Relaxed surfaces of Zr6NiSb2 (P-62m)

Miller indices refer to the conventional cell with roughly a = 7.8 Å, c = 3.7 Å. A slab's termination, or an adsorbate's site, needn't be the most stable one. Unless it was free, the lattice is the bulk crystal's, which may come from another functional.

A (11-20) slab (3 Ni, 6 Sb and 18 Zr atoms), relaxed in RPBE with the first 14 atoms held:
27
Lattice="3.6999 0 0 0 13.5825 0 0 0 25.6772" pbc="T T F"
Zr 1.85 5.142 6.4
Zr 1.85 8.441 6.4
Ni 0 6.791 7.098
Sb 1.85 2.254 7.155
Sb 1.85 11.329 7.155
Zr 0 0 8.076
Zr 0 4.074 8.786
Zr 0 9.509 8.786
Zr 1.85 6.791 9.088
Zr 1.85 1.637 10.171
Zr 1.85 11.946 10.171
Ni 0 0 11.116
Sb 1.85 4.528 11.116
Sb 1.85 9.055 11.116
Zr 0 6.791 11.871
Zr 0 2.738 12.719
Zr 0 10.845 12.719
Zr 1.85 0 13.031
Zr 1.85 5.144 14.063
Zr 1.85 8.439 14.063
Sb 1.85 2.271 15.128
Ni 0 6.791 15.112
Sb 1.85 11.312 15.128
Zr 0 0 15.461
Zr 0 4.254 16.382
Zr 0 9.328 16.382
Zr 1.85 6.791 16.917

A (11-20) slab with H added as an adsorbate (1 H, 6 Ni, 12 Sb and 36 Zr atoms), relaxed in RPBE with the first 28 atoms held:
55
Lattice="7.3998 0 0 0 13.5825 0 0 0 25.6772" pbc="T T F"
Zr 1.85 5.142 6.4
Zr 5.55 5.142 6.4
Zr 1.85 8.441 6.4
Zr 5.55 8.441 6.4
Ni 0 6.791 7.098
Ni 3.7 6.791 7.098
Sb 1.85 2.254 7.155
Sb 5.55 2.254 7.155
Sb 1.85 11.329 7.155
Sb 5.55 11.329 7.155
Zr 0 0 8.076
Zr 3.7 0 8.076
Zr 0 4.074 8.786
Zr 3.7 4.074 8.786
Zr 0 9.509 8.786
Zr 3.7 9.509 8.786
Zr 1.85 6.791 9.088
Zr 5.55 6.791 9.088
Zr 1.85 1.637 10.171
Zr 5.55 1.637 10.171
Zr 1.85 11.946 10.171
Zr 5.55 11.946 10.171
Ni 0 0 11.116
Ni 3.7 0 11.116
Sb 1.85 4.528 11.116
Sb 5.55 4.528 11.116
Sb 1.85 9.055 11.116
Sb 5.55 9.055 11.116
Zr 0 6.791 11.867
Zr 3.7 6.789 11.884
Zr 0 2.726 12.729
Zr 3.7 2.75 12.717
Zr 3.7 10.837 12.72
Zr 0 10.858 12.724
Zr 1.861 0.002 13.036
Zr 5.539 0.002 13.036
Zr 1.819 5.147 14.063
Zr 5.581 5.147 14.063
Zr 1.833 8.437 14.073
Zr 5.566 8.437 14.073
Ni 0 6.792 14.939
Sb 1.868 2.278 15.14
Sb 5.531 2.278 15.14
Sb 1.857 11.311 15.136
Sb 5.542 11.311 15.136
Ni 3.7 6.792 15.299
Zr 0 0.008 15.452
Zr 3.7 0.003 15.476
Zr 3.7 4.37 16.33
Zr 0 4.194 16.424
Zr 3.7 9.262 16.355
Zr 0 9.369 16.436
Zr 1.611 6.797 16.946
Zr 5.788 6.797 16.946
H 0 5.673 17.89

A (11-20) slab with H added as an adsorbate (1 H, 6 Ni, 12 Sb and 36 Zr atoms), relaxed in RPBE with the first 28 atoms held:
55
Lattice="7.3998 0 0 0 13.5825 0 0 0 25.6772" pbc="T T F"
Zr 1.85 5.142 6.4
Zr 5.55 5.142 6.4
Zr 1.85 8.441 6.4
Zr 5.55 8.441 6.4
Ni 0 6.791 7.098
Ni 3.7 6.791 7.098
Sb 1.85 2.254 7.155
Sb 5.55 2.254 7.155
Sb 1.85 11.329 7.155
Sb 5.55 11.329 7.155
Zr 0 0 8.076
Zr 3.7 0 8.076
Zr 0 4.074 8.786
Zr 3.7 4.074 8.786
Zr 0 9.509 8.786
Zr 3.7 9.509 8.786
Zr 1.85 6.791 9.088
Zr 5.55 6.791 9.088
Zr 1.85 1.637 10.171
Zr 5.55 1.637 10.171
Zr 1.85 11.946 10.171
Zr 5.55 11.946 10.171
Ni 0 0 11.116
Ni 3.7 0 11.116
Sb 1.85 4.528 11.116
Sb 5.55 4.528 11.116
Sb 1.85 9.055 11.116
Sb 5.55 9.055 11.116
Zr 3.703 6.788 11.87
Zr 7.397 6.788 11.87
Zr 3.702 2.741 12.721
Zr 7.397 2.741 12.721
Zr 0.002 10.847 12.718
Zr 3.698 10.847 12.718
Zr 5.55 0.01 13.04
Zr 1.85 13.575 13.033
Zr 1.85 5.125 14.05
Zr 5.55 5.143 14.072
Zr 1.85 8.432 14.075
Zr 5.55 8.431 14.061
Sb 1.85 2.248 15.097
Ni 3.704 6.765 15.1
Ni 7.396 6.765 15.1
Sb 1.85 11.302 15.144
Sb 5.55 11.309 15.108
Sb 5.55 2.287 15.175
Zr 3.706 13.574 15.47
Zr 7.394 13.574 15.47
Zr 0.071 4.205 16.428
Zr 3.629 4.205 16.428
Zr 3.726 9.325 16.378
Zr 7.373 9.325 16.378
Zr 1.85 6.728 16.886
Zr 5.55 6.769 16.908
H 1.85 4.673 17.615

A (11-20) slab with OH added as an adsorbate (1 H, 6 Ni, 1 O, 12 Sb and 36 Zr atoms), relaxed in RPBE with the first 28 atoms held:
56
Lattice="7.3998 0 0 0 13.5825 0 0 0 25.6772" pbc="T T F"
Zr 1.85 5.142 6.4
Zr 5.55 5.142 6.4
Zr 1.85 8.441 6.4
Zr 5.55 8.441 6.4
Ni 0 6.791 7.098
Ni 3.7 6.791 7.098
Sb 1.85 2.254 7.155
Sb 5.55 2.254 7.155
Sb 1.85 11.329 7.155
Sb 5.55 11.329 7.155
Zr 0 0 8.076
Zr 3.7 0 8.076
Zr 0 4.074 8.786
Zr 3.7 4.074 8.786
Zr 0 9.509 8.786
Zr 3.7 9.509 8.786
Zr 1.85 6.791 9.088
Zr 5.55 6.791 9.088
Zr 1.85 1.637 10.171
Zr 5.55 1.637 10.171
Zr 1.85 11.946 10.171
Zr 5.55 11.946 10.171
Ni 0 0 11.116
Ni 3.7 0 11.116
Sb 1.85 4.528 11.116
Sb 5.55 4.528 11.116
Sb 1.85 9.055 11.116
Sb 5.55 9.055 11.116
Zr 0 6.793 11.865
Zr 3.7 6.794 11.892
Zr 0 2.728 12.723
Zr 3.7 2.744 12.719
Zr 3.7 10.826 12.708
Zr 0 10.855 12.731
Zr 1.862 -0.001 13.034
Zr 5.538 -0.001 13.034
Zr 1.831 5.145 14.075
Zr 5.569 5.145 14.075
Zr 1.802 8.435 14.064
Zr 5.598 8.435 14.064
Ni 0 6.791 14.987
Sb 1.856 2.268 15.132
Sb 5.544 2.268 15.132
Sb 1.869 11.31 15.129
Sb 5.53 11.31 15.129
Ni 3.7 6.772 15.242
Zr 0 13.572 15.457
Zr 3.7 13.578 15.475
Zr 3.7 9.202 16.291
Zr 0 4.213 16.417
Zr 3.7 4.288 16.372
Zr 0 9.443 16.423
Zr 1.683 6.784 16.964
Zr 5.717 6.784 16.964
O 0 7.897 18.087
H 0 8.101 19.037

A (11-20) slab with OH added as an adsorbate (1 H, 6 Ni, 1 O, 12 Sb and 36 Zr atoms), relaxed in RPBE with the first 28 atoms held:
56
Lattice="7.3998 0 0 0 13.5825 0 0 0 25.6772" pbc="T T F"
Zr 1.85 5.142 6.4
Zr 5.55 5.142 6.4
Zr 1.85 8.441 6.4
Zr 5.55 8.441 6.4
Ni 0 6.791 7.098
Ni 3.7 6.791 7.098
Sb 1.85 2.254 7.155
Sb 5.55 2.254 7.155
Sb 1.85 11.329 7.155
Sb 5.55 11.329 7.155
Zr 0 0 8.076
Zr 3.7 0 8.076
Zr 0 4.074 8.786
Zr 3.7 4.074 8.786
Zr 0 9.509 8.786
Zr 3.7 9.509 8.786
Zr 1.85 6.791 9.088
Zr 5.55 6.791 9.088
Zr 1.85 1.637 10.171
Zr 5.55 1.637 10.171
Zr 1.85 11.946 10.171
Zr 5.55 11.946 10.171
Ni 0 0 11.116
Ni 3.7 0 11.116
Sb 1.85 4.528 11.116
Sb 5.55 4.528 11.116
Sb 1.85 9.055 11.116
Sb 5.55 9.055 11.116
Zr 3.703 6.789 11.876
Zr 7.396 6.788 11.861
Zr 3.707 2.746 12.717
Zr 7.395 2.733 12.719
Zr 3.696 10.841 12.712
Zr 0 10.857 12.725
Zr 5.539 0.008 13.039
Zr 1.86 13.574 13.027
Zr 1.844 5.131 14.065
Zr 5.562 5.147 14.076
Zr 1.83 8.442 14.075
Zr 5.566 8.438 14.062
Ni 0.011 6.78 14.927
Sb 1.856 2.251 15.07
Sb 1.862 11.305 15.138
Sb 5.529 11.311 15.116
Sb 5.548 2.284 15.168
Ni 3.714 6.758 15.264
Zr 3.699 0.001 15.473
Zr 7.397 13.571 15.454
Zr 3.708 9.24 16.347
Zr 3.642 4.244 16.42
Zr 7.372 9.406 16.434
Zr 0.064 4.16 16.474
Zr 1.631 6.763 16.903
Zr 5.78 6.78 16.878
O 1.942 4.658 17.882
H 1.969 4.525 18.845

A (11-20) slab with OH added as an adsorbate (1 H, 6 Ni, 1 O, 12 Sb and 36 Zr atoms), relaxed in RPBE with the first 26 atoms held:
56
Lattice="7.3998 0 0 0 13.5825 0 0 0 25.6772" pbc="T T F"
Zr 1.85 6.791 6.265
Zr 5.55 6.791 6.265
Zr 0 4.251 6.801
Zr 3.7 4.251 6.801
Zr 0 9.331 6.801
Zr 3.7 9.331 6.801
Zr 0 0 7.737
Zr 3.7 0 7.737
Sb 1.85 2.271 8.066
Sb 5.55 2.271 8.066
Ni 0 6.791 8.068
Ni 3.7 6.791 8.068
Sb 1.85 11.312 8.066
Sb 5.55 11.312 8.066
Zr 1.85 5.144 9.116
Zr 5.55 5.144 9.116
Zr 1.85 8.438 9.116
Zr 5.55 8.438 9.116
Zr 1.85 0 10.171
Zr 5.55 0 10.171
Zr 0 2.733 10.483
Zr 3.7 2.733 10.483
Zr 0 10.85 10.483
Zr 3.7 10.85 10.483
Zr 0 6.791 11.296
Zr 3.7 6.791 11.296
Ni 3.705 0.002 12.089
Ni 7.395 0.002 12.089
Sb 1.85 4.529 12.072
Sb 5.55 4.524 12.071
Sb 1.85 9.054 12.081
Sb 5.55 9.06 12.064
Zr 1.85 1.619 13.029
Zr 5.55 1.618 13.034
Zr 1.85 11.965 13.013
Zr 5.55 11.956 13.033
Zr 1.85 6.795 14.11
Zr 5.55 6.799 14.09
Zr 0.003 4.077 14.402
Zr 3.696 4.077 14.402
Zr 3.71 9.521 14.396
Zr 7.39 9.521 14.396
Zr 0.001 13.575 15.132
Zr 3.699 13.574 15.132
Sb 1.85 2.252 16.04
Sb 5.55 2.255 16.044
Sb 1.85 11.328 15.994
Sb 5.55 11.329 16.048
Ni 0.012 6.796 16.083
Ni 3.687 6.792 16.083
Zr 1.848 5.136 16.791
Zr 5.551 5.147 16.767
Zr 5.548 8.425 16.785
Zr 1.851 8.482 17.045
O 1.851 8.847 18.971
H 1.847 9.239 19.851

A (11-20) slab (6 Ni, 12 Sb and 36 Zr atoms), relaxed in RPBE with the first 28 atoms held:
54
Lattice="7.3998 0 0 0 13.5825 0 0 0 25.6772" pbc="T T F"
Zr 1.85 5.142 6.4
Zr 5.55 5.142 6.4
Zr 1.85 8.441 6.4
Zr 5.55 8.441 6.4
Ni 0 6.791 7.098
Ni 3.7 6.791 7.098
Sb 1.85 2.254 7.155
Sb 5.55 2.254 7.155
Sb 1.85 11.329 7.155
Sb 5.55 11.329 7.155
Zr 0 0 8.076
Zr 3.7 0 8.076
Zr 0 4.074 8.786
Zr 3.7 4.074 8.786
Zr 0 9.509 8.786
Zr 3.7 9.509 8.786
Zr 1.85 6.791 9.088
Zr 5.55 6.791 9.088
Zr 1.85 1.637 10.171
Zr 5.55 1.637 10.171
Zr 1.85 11.946 10.171
Zr 5.55 11.946 10.171
Ni 0 0 11.116
Ni 3.7 0 11.116
Sb 1.85 4.528 11.116
Sb 5.55 4.528 11.116
Sb 1.85 9.055 11.116
Sb 5.55 9.055 11.116
Zr 0 6.791 11.862
Zr 3.7 6.791 11.881
Zr 0 2.726 12.73
Zr 3.7 2.746 12.72
Zr 3.7 10.836 12.721
Zr 0 10.856 12.73
Zr 1.862 0 13.034
Zr 5.538 0 13.034
Zr 1.828 5.144 14.064
Zr 5.571 5.144 14.064
Zr 1.829 8.438 14.064
Zr 5.571 8.438 14.064
Ni 0 6.791 14.925
Sb 1.863 2.276 15.139
Sb 5.537 2.276 15.139
Sb 1.863 11.307 15.139
Sb 5.537 11.307 15.139
Ni 3.7 6.79 15.278
Zr 0 0 15.454
Zr 3.7 0.002 15.475
Zr 0 4.207 16.435
Zr 3.7 4.357 16.351
Zr 3.7 9.223 16.35
Zr 0 9.374 16.435
Zr 1.6 6.791 16.942
Zr 5.8 6.791 16.942

A (11-20) slab with H added as an adsorbate (1 H, 4 Ni, 8 Sb and 24 Zr atoms), relaxed in r2SCAN with the first 18 atoms held:
37
Lattice="7.3582 0 0 0 13.4553 0 0 0 21.6778" pbc="T T F"
Zr 1.84 1.611 6.357
Zr 5.519 1.611 6.357
Zr 1.84 11.845 6.357
Zr 5.519 11.845 6.357
Ni 0 0 7.026
Ni 3.679 0 7.026
Sb 1.84 4.484 7.139
Sb 5.519 4.484 7.139
Sb 1.84 8.971 7.139
Sb 5.519 8.971 7.139
Zr 0 6.728 7.933
Zr 3.679 6.728 7.933
Zr 0 2.712 8.747
Zr 3.679 2.712 8.747
Zr 0 10.743 8.747
Zr 3.679 10.743 8.747
Zr 1.84 0 9.044
Zr 5.519 0 9.044
Zr 1.866 5.125 10.066
Zr 5.492 5.125 10.066
Zr 1.849 8.329 10.075
Zr 5.509 8.329 10.075
Ni 3.679 6.727 10.942
Sb 1.823 2.255 11.136
Sb 5.536 2.255 11.136
Sb 1.833 11.204 11.133
Sb 5.525 11.204 11.133
Ni 0 6.732 11.293
Zr 0 0.002 11.476
Zr 3.679 0.004 11.461
Zr 0 4.33 12.317
Zr 0 9.18 12.345
Zr 3.679 4.137 12.408
Zr 3.679 9.291 12.418
Zr 2.074 6.73 12.927
Zr 5.284 6.73 12.927
H 3.679 5.624 13.846

A (11-20) slab with H added as an adsorbate (1 H, 4 Ni, 8 Sb and 24 Zr atoms), relaxed in r2SCAN with the first 18 atoms held:
37
Lattice="7.3582 0 0 0 13.4553 0 0 0 21.6778" pbc="T T F"
Zr 1.84 1.611 6.357
Zr 5.519 1.611 6.357
Zr 1.84 11.845 6.357
Zr 5.519 11.845 6.357
Ni 0 0 7.026
Ni 3.679 0 7.026
Sb 1.84 4.484 7.139
Sb 5.519 4.484 7.139
Sb 1.84 8.971 7.139
Sb 5.519 8.971 7.139
Zr 0 6.728 7.933
Zr 3.679 6.728 7.933
Zr 0 2.712 8.747
Zr 3.679 2.712 8.747
Zr 0 10.743 8.747
Zr 3.679 10.743 8.747
Zr 1.84 0 9.044
Zr 5.519 0 9.044
Zr 1.84 5.103 10.054
Zr 5.519 5.12 10.08
Zr 1.84 8.329 10.079
Zr 5.519 8.326 10.066
Sb 1.84 2.23 11.101
Ni 3.687 6.707 11.116
Ni 7.351 6.707 11.116
Sb 1.84 11.2 11.145
Sb 5.519 11.205 11.109
Sb 5.519 2.262 11.167
Zr 3.687 13.447 11.473
Zr 7.351 13.447 11.473
Zr 0.062 4.155 12.417
Zr 3.617 4.155 12.417
Zr 3.71 9.254 12.37
Zr 7.328 9.254 12.37
Zr 1.84 6.663 12.859
Zr 5.519 6.708 12.897
H 1.84 4.619 13.583

A (11-20) slab (4 Ni, 8 Sb and 24 Zr atoms), relaxed in r2SCAN with the first 18 atoms held:
36
Lattice="7.3582 0 0 0 13.4553 0 0 0 21.6778" pbc="T T F"
Zr 1.84 1.611 6.357
Zr 5.519 1.611 6.357
Zr 1.84 11.845 6.357
Zr 5.519 11.845 6.357
Ni 0 0 7.026
Ni 3.679 0 7.026
Sb 1.84 4.484 7.139
Sb 5.519 4.484 7.139
Sb 1.84 8.971 7.139
Sb 5.519 8.971 7.139
Zr 0 6.728 7.933
Zr 3.679 6.728 7.933
Zr 0 2.712 8.747
Zr 3.679 2.712 8.747
Zr 0 10.743 8.747
Zr 3.679 10.743 8.747
Zr 1.84 0 9.044
Zr 5.519 0 9.044
Zr 1.854 5.125 10.067
Zr 5.504 5.125 10.067
Zr 1.854 8.33 10.067
Zr 5.504 8.33 10.067
Ni 3.679 6.728 10.929
Sb 1.829 2.254 11.132
Sb 5.529 2.254 11.132
Sb 1.829 11.2 11.133
Sb 5.529 11.2 11.133
Ni 0 6.727 11.289
Zr 0 -0.001 11.475
Zr 3.679 -0.001 11.469
Zr 0 4.312 12.339
Zr 0 9.14 12.341
Zr 3.679 4.155 12.418
Zr 3.679 9.299 12.419
Zr 2.089 6.727 12.925
Zr 5.269 6.727 12.925

A (11-20) slab with OH added as an adsorbate (1 H, 4 Ni, 1 O, 8 Sb and 24 Zr atoms), relaxed in r2SCAN with the first 18 atoms held:
38
Lattice="7.3582 0 0 0 13.4553 0 0 0 21.6778" pbc="T T F"
Zr 1.84 1.611 6.357
Zr 5.519 1.611 6.357
Zr 1.84 11.845 6.357
Zr 5.519 11.845 6.357
Ni 0 0 7.026
Ni 3.679 0 7.026
Sb 1.84 4.484 7.139
Sb 5.519 4.484 7.139
Sb 1.84 8.971 7.139
Sb 5.519 8.971 7.139
Zr 0 6.728 7.933
Zr 3.679 6.728 7.933
Zr 0 2.712 8.747
Zr 3.679 2.712 8.747
Zr 0 10.743 8.747
Zr 3.679 10.743 8.747
Zr 1.84 0 9.044
Zr 5.519 0 9.044
Zr 1.821 5.123 10.078
Zr 5.537 5.123 10.078
Zr 1.796 8.33 10.065
Zr 5.562 8.33 10.065
Ni 0 6.727 10.983
Sb 1.846 2.247 11.129
Sb 5.513 2.247 11.129
Sb 1.856 11.207 11.131
Sb 5.502 11.207 11.131
Ni 3.679 6.709 11.23
Zr 0 13.448 11.469
Zr 3.679 13.452 11.478
Zr 3.679 9.113 12.282
Zr 0 4.156 12.404
Zr 3.679 4.244 12.357
Zr 0 9.362 12.404
Zr 1.67 6.722 12.947
Zr 5.688 6.722 12.947
O 0 7.816 14.032
H 0 8.029 14.972

A (11-20) slab with OH added as an adsorbate (1 H, 4 Ni, 1 O, 8 Sb and 24 Zr atoms), relaxed in r2SCAN with the first 18 atoms held:
38
Lattice="7.3582 0 0 0 13.4553 0 0 0 21.6778" pbc="T T F"
Zr 1.84 1.611 6.357
Zr 5.519 1.611 6.357
Zr 1.84 11.845 6.357
Zr 5.519 11.845 6.357
Ni 0 0 7.026
Ni 3.679 0 7.026
Sb 1.84 4.484 7.139
Sb 5.519 4.484 7.139
Sb 1.84 8.971 7.139
Sb 5.519 8.971 7.139
Zr 0 6.728 7.933
Zr 3.679 6.728 7.933
Zr 0 2.712 8.747
Zr 3.679 2.712 8.747
Zr 0 10.743 8.747
Zr 3.679 10.743 8.747
Zr 1.84 0 9.044
Zr 5.519 0 9.044
Zr 1.845 5.126 10.084
Zr 5.519 5.113 10.067
Zr 1.851 8.328 10.067
Zr 5.508 8.335 10.084
Ni 3.684 6.719 10.931
Sb 5.524 2.234 11.075
Sb 1.822 11.209 11.109
Sb 5.527 11.199 11.138
Sb 1.84 2.258 11.168
Ni 0.018 6.699 11.272
Zr 7.356 0 11.477
Zr 3.679 13.444 11.471
Zr 0.023 9.173 12.343
Zr 7.299 4.197 12.407
Zr 3.64 9.337 12.428
Zr 3.749 4.112 12.461
Zr 2.073 6.732 12.875
Zr 5.309 6.697 12.878
O 5.609 4.619 13.832
H 5.621 4.489 14.787
